Relaxed structures: Pnma Ca2Ge(100) on Pnma TlAgTe(001)

1 cell of Ca2Ge(100) on 1 of TlAgTe(001), with [010] along [010]; the film is strained by +1.1% and −3.0% in the plane and +0.6% along its normal. The learned potential PET-MAD placed the film on the substrate, for up to three pairs of terminations. DFT then relaxed up to 6 Å on each side of the interface, with the rest of the substrate held and the rest of the film rigid, and the same atoms of each slab alone.

The interface (12 Ag, 24 Ca, 12 Ge, 12 Te and 12 Tl atoms), relaxed in r2SCAN+rVV10:
72
Lattice="4.8758 0 0 0 8.7247 0 0 0 60.48" pbc="T T F"
Tl 3.662 4.638 7.52
Te 1.222 6.618 8.27
Ag 1.227 0.522 9.192
Te 3.664 1.776 9.815
Ag 3.66 7.45 9.751
Tl 1.224 4.191 10.623
Tl 1.219 8.491 12.017
Te 3.657 6 12.259
Ag 3.658 2.845 12.434
Ag 1.219 5.788 13.762
Te 1.219 2.749 13.938
Tl 3.657 0.109 14.489
Tl 3.657 4.471 15.671
Te 1.219 7.111 16.222
Ag 1.219 1.425 16.399
Ag 3.657 7.299 17.677
Te 3.657 1.614 17.854
Tl 1.219 4.254 18.404
Tl 1.219 8.616 19.587
Te 3.657 5.976 20.137
Ag 3.657 2.937 20.314
Ag 1.219 5.788 21.592
Te 1.219 2.749 21.769
Tl 3.657 0.109 22.319
Tl 3.657 4.471 23.502
Te 1.219 7.111 24.052
Ag 1.219 1.425 24.229
Te 3.657 1.512 25.615
Ag 3.657 7.162 25.574
Tl 1.221 4.221 26.1
Tl 1.221 8.542 27.446
Ag 3.659 3.288 27.708
Te 3.659 6.043 28.221
Te 1.221 2.727 29.302
Tl 3.659 0.741 29.786
Ag 1.221 6.064 29.889
Ca 3.659 4.061 30.849
Ca 3.66 7.22 31.802
Ge 1.222 5.6 32.476
Ge 3.66 1.214 32.703
Ca 1.222 2.636 32.877
Ca 1.223 8.14 34.243
Ca 3.66 4.817 34.525
Ca 3.66 1.469 35.584
Ge 1.223 3.02 36.151
Ge 3.661 7.365 36.317
Ca 1.222 5.832 36.993
Ca 1.222 0.552 38.041
Ca 3.664 3.719 38.322
Ca 3.661 7.167 39.369
Ge 1.223 5.637 40.043
Ge 3.662 1.273 40.15
Ca 1.225 2.806 40.824
Ca 1.225 8.086 41.873
Ca 3.659 4.92 42.151
Ca 3.662 1.472 43.2
Ge 1.225 3.001 43.88
Ge 3.661 7.365 43.979
Ca 1.222 5.832 44.655
Ca 1.222 0.552 45.703
Ca 3.664 3.719 45.984
Ca 3.661 7.167 47.031
Ge 1.223 5.637 47.705
Ge 3.662 1.273 47.812
Ca 1.225 2.818 48.428
Ca 1.227 8.083 49.542
Ca 3.661 4.94 49.915
Ca 3.664 1.585 50.806
Ge 1.226 3.005 51.376
Ge 3.654 7.464 51.946
Ca 1.215 5.605 52.544
Ca 1.219 0.479 53.02

The strained slab of Pnma Ca2Ge(100) alone (24 Ca and 12 Ge atoms), relaxed in r2SCAN+rVV10:
36
Lattice="4.8758 0 0 0 8.7247 0 0 0 35.84" pbc="T T F"
Ca 3.66 3.815 6.909
Ca 3.657 7.415 7.34
Ge 1.22 5.541 7.999
Ge 3.662 1.281 8.54
Ca 1.224 2.696 9.107
Ca 1.221 8.036 9.985
Ca 3.664 4.92 10.392
Ca 3.662 1.443 11.485
Ge 1.225 3.013 12.145
Ge 3.665 7.353 12.214
Ca 1.226 5.82 12.891
Ca 1.226 0.54 13.939
Ca 3.668 3.707 14.219
Ca 3.665 7.154 15.267
Ge 1.227 5.625 15.941
Ge 3.666 1.261 16.048
Ca 1.229 2.794 16.721
Ca 1.229 8.074 17.771
Ca 3.663 4.907 18.048
Ca 3.666 1.46 19.097
Ge 1.229 2.989 19.778
Ge 3.665 7.353 19.876
Ca 1.226 5.82 20.553
Ca 1.226 0.54 21.601
Ca 3.668 3.707 21.881
Ca 3.665 7.154 22.929
Ge 1.227 5.625 23.603
Ge 3.666 1.261 23.71
Ca 1.229 2.806 24.326
Ca 1.231 8.071 25.44
Ca 3.665 4.928 25.812
Ca 3.668 1.573 26.704
Ge 1.23 2.993 27.273
Ge 3.658 7.452 27.844
Ca 1.219 5.593 28.441
Ca 1.223 0.467 28.918

The interface (12 Ag, 24 Ca, 12 Ge, 12 Te and 12 Tl atoms), relaxed in r2SCAN+rVV10:
72
Lattice="4.8758 0 0 0 8.7247 0 0 0 60.48" pbc="T T F"
Tl 3.663 8.51 6.881
Te 1.213 6.732 8.152
Ag 1.232 0.528 9.305
Ag 3.654 7.396 9.833
Te 3.67 1.778 9.884
Tl 1.225 4.249 10.419
Tl 1.218 8.497 12.102
Te 3.657 5.95 12.261
Ag 3.657 2.882 12.485
Ag 1.219 5.788 13.775
Te 1.219 2.749 13.951
Tl 3.657 0.109 14.502
Tl 3.657 4.471 15.685
Te 1.219 7.111 16.235
Ag 1.219 1.425 16.412
Ag 3.657 7.299 17.69
Te 3.657 1.614 17.867
Tl 1.219 4.254 18.417
Tl 1.219 8.616 19.6
Te 3.657 5.976 20.15
Ag 3.657 2.937 20.327
Ag 1.219 5.788 21.605
Te 1.219 2.749 21.782
Tl 3.657 0.109 22.332
Tl 3.657 4.471 23.515
Te 1.219 7.111 24.065
Ag 1.219 1.425 24.242
Ag 3.657 7.065 25.559
Te 3.658 1.625 25.717
Tl 1.222 4.09 26.014
Tl 1.22 8.411 27.314
Ag 3.664 3.214 28.111
Te 3.658 6.156 28.274
Ag 1.219 4.891 28.877
Te 1.23 2.07 29.446
Ca 3.669 1.273 31.293
Ca 3.675 6.457 31.588
Tl 1.237 4.505 31.659
Ge 1.237 8.073 32.828
Ge 3.673 3.688 33.216
Ca 1.235 2.087 33.901
Ca 1.237 5.699 34.774
Ca 3.674 8.564 34.889
Ca 3.674 3.519 36.23
Ge 1.236 2.009 36.874
Ge 3.674 6.365 36.928
Ca 1.235 7.898 37.604
Ca 1.235 4.453 38.653
Ca 3.677 1.286 38.933
Ca 3.674 6.564 39.98
Ge 1.236 8.093 40.655
Ge 3.675 3.732 40.761
Ca 1.238 2.199 41.435
Ca 1.238 5.644 42.484
Ca 3.672 0.086 42.762
Ca 3.675 3.533 43.811
Ge 1.238 2.005 44.492
Ge 3.674 6.365 44.59
Ca 1.235 7.898 45.266
Ca 1.235 4.453 46.315
Ca 3.677 1.286 46.595
Ca 3.674 6.564 47.643
Ge 1.236 8.093 48.317
Ge 3.675 3.732 48.423
Ca 1.238 2.187 49.039
Ca 1.24 5.647 50.153
Ca 3.674 0.066 50.526
Ca 3.677 3.421 51.418
Ge 1.239 2 51.987
Ge 3.666 6.266 52.558
Ca 1.228 8.125 53.155
Ca 1.232 4.526 53.632

The interface (12 Ag, 24 Ca, 12 Ge, 12 Te and 12 Tl atoms), relaxed in r2SCAN+rVV10:
72
Lattice="4.8758 0 0 0 8.7247 0 0 0 60.48" pbc="T T F"
Te 1.225 2.64 7.408
Tl 3.666 0.351 7.775
Ag 1.222 5.164 8.2
Tl 3.662 4.111 9.532
Te 1.218 7.284 9.769
Ag 1.221 1.593 10.004
Ag 3.657 7.188 11.207
Te 3.659 1.508 11.533
Tl 1.223 4.301 12.099
Tl 1.219 8.616 13.204
Te 3.657 5.976 13.755
Ag 3.657 2.937 13.931
Ag 1.219 5.788 15.209
Te 1.219 2.749 15.386
Tl 3.657 0.109 15.937
Tl 3.657 4.471 17.119
Te 1.219 7.111 17.67
Ag 1.219 1.425 17.846
Ag 3.657 7.299 19.124
Te 3.657 1.614 19.301
Tl 1.219 4.254 19.852
Tl 1.219 8.616 21.034
Te 3.657 5.976 21.585
Ag 3.657 2.937 21.762
Ag 1.219 5.788 23.04
Te 1.219 2.749 23.216
Tl 3.657 0.109 23.767
Tl 3.661 4.54 24.876
Te 1.218 7.171 25.441
Ag 1.226 1.457 25.732
Ag 3.651 7.47 26.92
Te 3.667 1.613 27.276
Tl 1.233 4.224 27.29
Tl 1.211 8.167 29.041
Te 3.684 5.782 29.127
Ag 3.702 2.686 29.836
Ca 1.253 4.98 30.928
Ca 1.275 1.408 31.646
Ge 3.71 3.168 32.366
Ge 1.26 7.515 32.719
Ca 3.698 6.11 33.094
Ca 3.708 0.637 34.215
Ca 1.264 3.866 34.528
Ca 1.265 7.281 35.626
Ge 3.703 5.715 36.235
Ge 1.266 1.382 36.367
Ca 3.702 2.916 37.043
Ca 3.703 8.195 38.092
Ca 1.269 5.028 38.372
Ca 1.266 1.581 39.42
Ge 3.704 3.111 40.093
Ge 1.266 7.474 40.2
Ca 3.706 5.941 40.874
Ca 3.705 0.662 41.923
Ca 1.264 3.828 42.201
Ca 1.267 7.275 43.25
Ge 3.705 5.747 43.931
Ge 1.266 1.382 44.029
Ca 3.702 2.916 44.705
Ca 3.703 8.195 45.754
Ca 1.269 5.028 46.034
Ca 1.266 1.581 47.082
Ge 3.704 3.111 47.755
Ge 1.266 7.474 47.862
Ca 3.706 5.929 48.478
Ca 3.708 0.664 49.592
Ca 1.266 3.808 49.965
Ca 1.269 7.162 50.856
Ge 3.707 5.742 51.426
Ge 1.258 1.283 51.996
Ca 3.695 3.143 52.594
Ca 3.7 8.268 53.071
